Relaxed structures: Pm-3m KMgF3(100) on P-4m2 InGaAs2(100) [zincblende (110)]

3 cells of KMgF3(100) on 2 of InGaAs2(100), with [010] along [010]; the film is strained by +4.5% and +0.1% in the plane and −1.0% along its normal. The learned potential PET-MAD placed the film on the substrate, for up to three pairs of terminations. DFT then relaxed up to 6 Å on each side of the interface, with the rest of the substrate held and the rest of the film rigid, and the same atoms of each slab alone.

The interface (24 As, 45 F, 12 Ga, 12 In, 15 K and 15 Mg atoms), relaxed in r2SCAN+rVV10:
123
Lattice="4.1287 0 0 0 11.8581 0 0 0 57.6" pbc="T T F"
As 4.125 1.472 7.118
As 4.125 7.401 7.118
Ga 2.061 2.571 7.886
Ga 2.061 8.5 7.886
In 0.001 0.029 9.352
In 0.001 5.958 9.352
As 2.063 4.346 9.547
As 2.063 10.274 9.547
As 0.002 1.565 11.523
As 0.002 7.494 11.523
Ga 2.066 2.944 11.589
Ga 2.066 8.873 11.589
In 0 0 13.624
As 2.064 4.327 13.624
In 0 5.929 13.624
As 2.064 10.256 13.624
As 0 1.602 15.689
Ga 2.064 2.965 15.689
As 0 7.531 15.689
Ga 2.064 8.893 15.689
In 0 0 17.753
As 2.064 4.327 17.753
In 0 5.929 17.753
As 2.064 10.256 17.753
As 0 1.602 19.817
Ga 2.064 2.965 19.817
As 0 7.531 19.817
Ga 2.064 8.893 19.817
In 0 0 21.882
As 2.064 4.327 21.882
In 0 5.929 21.882
As 2.064 10.256 21.882
As 0 1.602 23.946
Ga 2.064 2.965 23.946
As 0 7.531 23.946
Ga 2.064 8.893 23.946
As 2.06 4.394 25.95
As 2.06 10.204 26.03
In 4.125 11.826 25.996
In 4.124 5.984 26.052
As 4.124 1.709 27.982
Ga 2.059 3.065 27.997
Ga 2.059 8.857 28.128
As 4.123 7.47 28.238
In 4.122 11.654 29.682
In 4.121 5.538 30.046
As 2.058 10.223 30.139
As 2.057 4.006 30.24
F 4.116 6.438 32.289
F 2.05 0.609 32.718
Mg 2.05 2.594 32.84
F 4.115 2.605 32.847
Mg 2.053 6.52 32.867
F 2.05 8.434 32.908
Mg 2.051 10.455 32.863
F 4.115 10.474 32.911
F 2.05 4.604 33.077
K 4.113 0.604 34.718
F 2.051 2.515 34.808
K 4.115 4.476 34.819
F 2.054 6.574 34.796
K 4.115 8.57 34.802
F 2.051 10.497 34.816
F 2.052 4.549 36.748
F 4.117 6.525 36.748
F 2.052 0.595 36.791
Mg 2.051 2.559 36.764
F 4.116 2.577 36.773
Mg 2.052 6.53 36.763
F 2.052 8.506 36.771
Mg 2.051 10.49 36.769
F 4.116 10.476 36.772
K 4.117 0.597 38.727
F 2.052 2.574 38.727
K 4.117 4.55 38.727
F 2.052 6.526 38.727
K 4.117 8.503 38.727
F 2.052 10.479 38.727
F 2.052 0.597 40.682
Mg 2.052 2.574 40.682
F 4.117 2.574 40.682
F 2.052 4.55 40.682
Mg 2.052 6.526 40.682
F 4.117 6.526 40.682
F 2.052 8.503 40.682
Mg 2.052 10.479 40.682
F 4.117 10.479 40.682
K 4.117 0.597 42.637
F 2.052 2.574 42.637
K 4.117 4.55 42.637
F 2.052 6.526 42.637
K 4.117 8.503 42.637
F 2.052 10.479 42.637
F 2.052 0.597 44.592
Mg 2.052 2.574 44.592
F 4.117 2.574 44.592
F 2.052 4.55 44.592
Mg 2.052 6.526 44.592
F 4.117 6.526 44.592
F 2.052 8.503 44.592
Mg 2.052 10.479 44.592
F 4.117 10.479 44.592
K 4.114 0.594 46.537
K 4.114 4.547 46.537
K 4.114 8.499 46.537
F 2.05 2.574 46.556
F 2.05 6.527 46.556
F 2.05 10.48 46.556
F 2.052 0.598 48.506
Mg 2.05 2.574 48.527
F 4.115 2.574 48.508
F 2.052 4.551 48.506
Mg 2.05 6.527 48.527
F 4.115 6.527 48.508
F 2.052 8.503 48.506
Mg 2.05 10.479 48.527
F 4.115 10.479 48.508
K 4.117 0.597 50.378
K 4.117 4.549 50.378
K 4.117 8.502 50.378
F 2.049 2.575 50.481
F 2.049 6.528 50.481
F 2.049 10.48 50.481

The strained slab of Pm-3m KMgF3(100) alone (45 F, 15 K and 15 Mg atoms), relaxed in r2SCAN+rVV10:
75
Lattice="4.1287 0 0 0 11.8581 0 0 0 32" pbc="T T F"
F 2.049 0.599 7.132
F 2.049 4.551 7.125
F 2.049 8.502 7.129
F 4.115 2.574 7.219
F 4.115 6.528 7.22
F 4.115 10.479 7.218
Mg 2.051 2.576 7.281
Mg 2.052 6.526 7.284
Mg 2.05 10.479 7.282
K 4.115 0.598 9.14
K 4.119 4.548 9.145
K 4.117 8.503 9.145
F 2.051 2.578 9.202
F 2.051 6.525 9.205
F 2.051 10.478 9.202
F 2.051 0.598 11.153
Mg 2.053 2.574 11.164
F 4.117 2.573 11.155
F 2.051 4.55 11.157
Mg 2.053 6.527 11.166
F 4.117 6.526 11.157
F 2.051 8.502 11.155
Mg 2.053 10.479 11.164
F 4.117 10.479 11.155
K 4.118 0.597 13.121
F 2.054 2.574 13.121
K 4.118 4.55 13.121
F 2.054 6.526 13.121
K 4.118 8.503 13.121
F 2.054 10.479 13.121
F 2.054 0.597 15.076
Mg 2.054 2.574 15.076
F 4.118 2.574 15.076
F 2.054 4.55 15.076
Mg 2.054 6.526 15.076
F 4.118 6.526 15.076
F 2.054 8.503 15.076
Mg 2.054 10.479 15.076
F 4.118 10.479 15.076
K 4.118 0.597 17.031
F 2.054 2.574 17.031
K 4.118 4.55 17.031
F 2.054 6.526 17.031
K 4.118 8.503 17.031
F 2.054 10.479 17.031
F 2.054 0.597 18.986
Mg 2.054 2.574 18.986
F 4.118 2.574 18.986
F 2.054 4.55 18.986
Mg 2.054 6.526 18.986
F 4.118 6.526 18.986
F 2.054 8.503 18.986
Mg 2.054 10.479 18.986
F 4.118 10.479 18.986
K 4.115 0.594 20.931
F 2.052 2.574 20.949
K 4.115 4.547 20.931
F 2.052 6.527 20.949
K 4.115 8.499 20.931
F 2.052 10.479 20.949
F 2.053 0.598 22.899
Mg 2.051 2.574 22.921
F 4.117 2.574 22.902
F 2.053 4.551 22.899
Mg 2.051 6.526 22.921
F 4.117 6.526 22.902
F 2.053 8.503 22.899
Mg 2.051 10.479 22.921
F 4.117 10.479 22.902
K 4.118 0.597 24.772
K 4.118 4.549 24.772
K 4.118 8.502 24.772
F 2.05 2.575 24.875
F 2.05 6.528 24.875
F 2.05 10.48 24.875

The interface (24 As, 45 F, 12 Ga, 12 In, 15 K and 15 Mg atoms), relaxed in r2SCAN+rVV10:
123
Lattice="4.1287 0 0 0 11.8581 0 0 0 57.6" pbc="T T F"
As 2.058 4.101 7.165
As 2.058 10.031 7.165
In 4.123 5.509 7.803
In 4.123 11.438 7.803
As 0 1.605 9.412
Ga 2.066 2.978 9.365
As 0 7.534 9.412
Ga 2.066 8.907 9.365
As 2.065 4.307 11.48
In 0.001 5.923 11.504
As 2.065 10.236 11.48
In 0.001 11.852 11.504
As 0 1.602 13.553
Ga 2.064 2.965 13.553
As 0 7.531 13.553
Ga 2.064 8.893 13.553
In 0 0 15.617
As 2.064 4.327 15.617
In 0 5.929 15.617
As 2.064 10.256 15.617
As 0 1.602 17.681
Ga 2.064 2.965 17.681
As 0 7.531 17.681
Ga 2.064 8.893 17.681
In 0 0 19.746
As 2.064 4.327 19.746
In 0 5.929 19.746
As 2.064 10.256 19.746
As 0 1.602 21.81
Ga 2.064 2.965 21.81
As 0 7.531 21.81
Ga 2.064 8.893 21.81
In 0 0 23.875
As 2.064 4.327 23.875
In 0 5.929 23.875
As 2.064 10.256 23.875
As 4.127 1.658 25.912
Ga 2.064 8.83 25.876
Ga 2.063 3.009 25.971
As 4.128 7.445 26.002
As 2.062 10.389 27.784
In 4.126 0.104 27.99
As 2.062 4.239 28.161
In 4.127 5.86 28.154
Ga 2.062 8.684 29.454
Ga 2.06 2.561 30.048
As 4.127 7.601 30.131
As 4.125 1.25 30.321
F 2.058 3.542 31.986
Mg 4.121 3.682 32.755
F 4.121 5.589 32.784
Mg 4.121 7.634 32.83
F 4.12 9.647 32.765
Mg 4.121 11.628 32.828
F 2.057 11.659 32.831
F 2.057 7.619 32.891
F 4.12 1.797 33.103
F 4.122 3.794 34.714
K 2.056 9.633 34.676
K 2.057 1.643 34.805
K 2.057 5.751 34.768
F 4.121 7.629 34.781
F 4.121 11.558 34.789
F 4.121 1.732 36.702
F 2.057 3.702 36.688
Mg 4.122 3.711 36.708
F 4.121 5.679 36.74
F 2.057 7.649 36.734
Mg 4.121 7.662 36.732
F 4.121 9.625 36.747
F 2.057 11.611 36.746
Mg 4.121 11.591 36.732
K 2.057 1.726 38.687
F 4.122 3.702 38.687
K 2.057 5.678 38.687
F 4.122 7.655 38.687
K 2.057 9.631 38.687
F 4.122 11.607 38.687
F 4.122 1.726 40.642
F 2.057 3.702 40.642
Mg 4.122 3.702 40.642
F 4.122 5.678 40.642
F 2.057 7.655 40.642
Mg 4.122 7.655 40.642
F 4.122 9.631 40.642
F 2.057 11.607 40.642
Mg 4.122 11.607 40.642
K 2.057 1.726 42.597
F 4.122 3.702 42.597
K 2.057 5.678 42.597
F 4.122 7.655 42.597
K 2.057 9.631 42.597
F 4.122 11.607 42.597
F 4.122 1.726 44.552
F 2.057 3.702 44.552
Mg 4.122 3.702 44.552
F 4.122 5.678 44.552
F 2.057 7.655 44.552
Mg 4.122 7.655 44.552
F 4.122 9.631 44.552
F 2.057 11.607 44.552
Mg 4.122 11.607 44.552
K 2.055 1.722 46.497
F 4.12 3.703 46.515
K 2.055 5.675 46.497
F 4.12 7.655 46.515
K 2.055 9.628 46.497
F 4.12 11.608 46.515
F 4.121 1.726 48.465
F 2.056 3.702 48.468
Mg 4.12 3.702 48.487
F 4.121 5.679 48.465
F 2.056 7.655 48.468
Mg 4.12 7.655 48.487
F 4.121 9.632 48.465
F 2.056 11.608 48.468
Mg 4.12 11.608 48.487
K 2.058 1.725 50.338
K 2.058 5.678 50.338
K 2.058 9.63 50.338
F 4.118 3.704 50.441
F 4.118 7.656 50.441
F 4.118 11.609 50.441

The interface (24 As, 45 F, 12 Ga, 12 In, 15 K and 15 Mg atoms), relaxed in r2SCAN+rVV10:
123
Lattice="4.1287 0 0 0 11.8581 0 0 0 57.6" pbc="T T F"
As 4.125 1.472 6.879
As 4.125 7.401 6.879
Ga 2.061 2.571 7.648
Ga 2.061 8.5 7.648
In 0.001 0.029 9.114
In 0.001 5.958 9.114
As 2.063 4.346 9.309
As 2.063 10.274 9.309
As 0.002 1.565 11.285
As 0.002 7.494 11.285
Ga 2.066 2.944 11.35
Ga 2.066 8.873 11.35
In 0 0 13.386
As 2.064 4.327 13.386
In 0 5.929 13.386
As 2.064 10.256 13.386
As 0 1.602 15.45
Ga 2.064 2.965 15.45
As 0 7.531 15.45
Ga 2.064 8.893 15.45
In 0 0 17.515
As 2.064 4.327 17.515
In 0 5.929 17.515
As 2.064 10.256 17.515
As 0 1.602 19.579
Ga 2.064 2.965 19.579
As 0 7.531 19.579
Ga 2.064 8.893 19.579
In 0 0 21.643
As 2.064 4.327 21.643
In 0 5.929 21.643
As 2.064 10.256 21.643
As 0 1.602 23.708
Ga 2.064 2.965 23.708
As 0 7.531 23.708
Ga 2.064 8.893 23.708
In 4.128 0.023 25.796
As 2.063 4.315 25.772
In 4.127 5.926 25.769
As 2.063 10.268 25.755
As 4.127 7.553 27.849
Ga 2.063 8.934 27.833
As 4.127 1.617 27.908
Ga 2.062 3.004 27.884
In 4.126 5.56 29.5
In 4.125 11.503 29.611
As 2.061 10.02 30.016
As 2.062 4.148 30.061
F 4.12 0.504 32.882
K 2.052 2.549 33.043
F 4.121 4.598 32.958
F 4.12 8.408 33.012
K 2.055 6.514 33.079
K 2.058 10.375 33.172
F 2.056 0.56 34.907
Mg 4.12 0.553 34.874
F 4.12 2.526 34.877
F 2.056 4.498 34.939
Mg 4.12 4.512 34.906
Mg 4.12 8.443 34.948
F 4.12 6.477 35.006
F 2.056 8.448 34.992
F 4.12 10.435 34.955
F 4.12 0.567 36.87
K 2.055 2.527 36.893
F 4.12 4.473 36.886
K 2.057 6.47 36.912
F 4.12 8.471 36.906
K 2.056 10.441 36.914
F 2.055 0.551 38.852
Mg 4.12 0.551 38.852
F 4.12 2.527 38.852
F 2.055 4.504 38.852
Mg 4.12 4.504 38.852
F 4.12 6.48 38.852
F 2.055 8.456 38.852
Mg 4.12 8.456 38.852
F 4.12 10.433 38.852
F 4.12 0.551 40.807
K 2.055 2.527 40.807
F 4.12 4.504 40.807
K 2.055 6.48 40.807
F 4.12 8.456 40.807
K 2.055 10.433 40.807
F 2.055 0.551 42.762
Mg 4.12 0.551 42.762
F 4.12 2.527 42.762
F 2.055 4.504 42.762
Mg 4.12 4.504 42.762
F 4.12 6.48 42.762
F 2.055 8.456 42.762
Mg 4.12 8.456 42.762
F 4.12 10.433 42.762
F 4.12 0.551 44.717
K 2.055 2.527 44.717
F 4.12 4.504 44.717
K 2.055 6.48 44.717
F 4.12 8.456 44.717
K 2.055 10.433 44.717
F 2.054 0.55 46.681
Mg 4.12 0.552 46.673
F 4.116 2.528 46.683
F 2.054 4.503 46.681
Mg 4.12 4.505 46.673
F 4.116 6.481 46.683
F 2.054 8.456 46.681
Mg 4.12 8.457 46.673
F 4.116 10.434 46.683
F 4.12 0.551 48.634
F 4.12 4.503 48.634
F 4.12 8.456 48.634
K 2.052 2.526 48.69
K 2.052 6.479 48.69
K 2.052 10.431 48.69
F 2.053 0.553 50.607
Mg 4.117 0.55 50.554
F 2.053 4.506 50.607
Mg 4.117 4.503 50.554
F 2.053 8.459 50.607
Mg 4.117 8.456 50.554
F 4.111 2.526 50.713
F 4.111 6.478 50.713
F 4.111 10.431 50.713

The strained slab of Pm-3m KMgF3(100) alone (45 F, 15 K and 15 Mg atoms), relaxed in r2SCAN+rVV10:
75
Lattice="4.1287 0 0 0 11.8581 0 0 0 32" pbc="T T F"
F 4.118 0.556 7.127
F 4.118 4.508 7.127
F 4.118 8.461 7.127
K 2.055 2.531 7.227
K 2.055 6.483 7.227
K 2.055 10.436 7.227
F 2.054 0.555 9.101
Mg 4.119 0.555 9.075
F 4.118 2.532 9.105
F 2.054 4.508 9.101
Mg 4.119 4.508 9.075
F 4.118 6.484 9.105
F 2.054 8.46 9.101
Mg 4.119 8.461 9.075
F 4.118 10.437 9.105
F 4.119 0.555 11.051
K 2.055 2.531 11.067
F 4.119 4.508 11.051
K 2.055 6.484 11.067
F 4.119 8.461 11.051
K 2.055 10.436 11.067
F 2.055 0.555 13.015
Mg 4.12 0.555 13.015
F 4.12 2.532 13.015
F 2.055 4.508 13.015
Mg 4.12 4.508 13.015
F 4.12 6.484 13.015
F 2.055 8.461 13.015
Mg 4.12 8.461 13.015
F 4.12 10.437 13.015
F 4.12 0.555 14.97
K 2.055 2.532 14.97
F 4.12 4.508 14.97
K 2.055 6.484 14.97
F 4.12 8.461 14.97
K 2.055 10.437 14.97
F 2.055 0.555 16.925
Mg 4.12 0.555 16.925
F 4.12 2.532 16.925
F 2.055 4.508 16.925
Mg 4.12 4.508 16.925
F 4.12 6.484 16.925
F 2.055 8.461 16.925
Mg 4.12 8.461 16.925
F 4.12 10.437 16.925
F 4.12 0.555 18.88
K 2.055 2.532 18.88
F 4.12 4.508 18.88
K 2.055 6.484 18.88
F 4.12 8.461 18.88
K 2.055 10.437 18.88
F 2.054 0.555 20.844
Mg 4.12 0.556 20.836
F 4.116 2.532 20.846
F 2.054 4.507 20.844
Mg 4.12 4.509 20.836
F 4.116 6.485 20.846
F 2.054 8.46 20.844
Mg 4.12 8.462 20.836
F 4.116 10.438 20.846
F 4.12 0.555 22.796
F 4.12 4.508 22.796
F 4.12 8.46 22.796
K 2.052 2.53 22.852
K 2.052 6.483 22.852
K 2.052 10.435 22.852
Mg 4.117 0.555 24.717
Mg 4.117 4.508 24.717
Mg 4.117 8.46 24.717
F 2.053 0.557 24.77
F 2.053 4.51 24.77
F 2.053 8.463 24.77
F 4.111 2.53 24.875
F 4.111 6.483 24.875
F 4.111 10.435 24.875
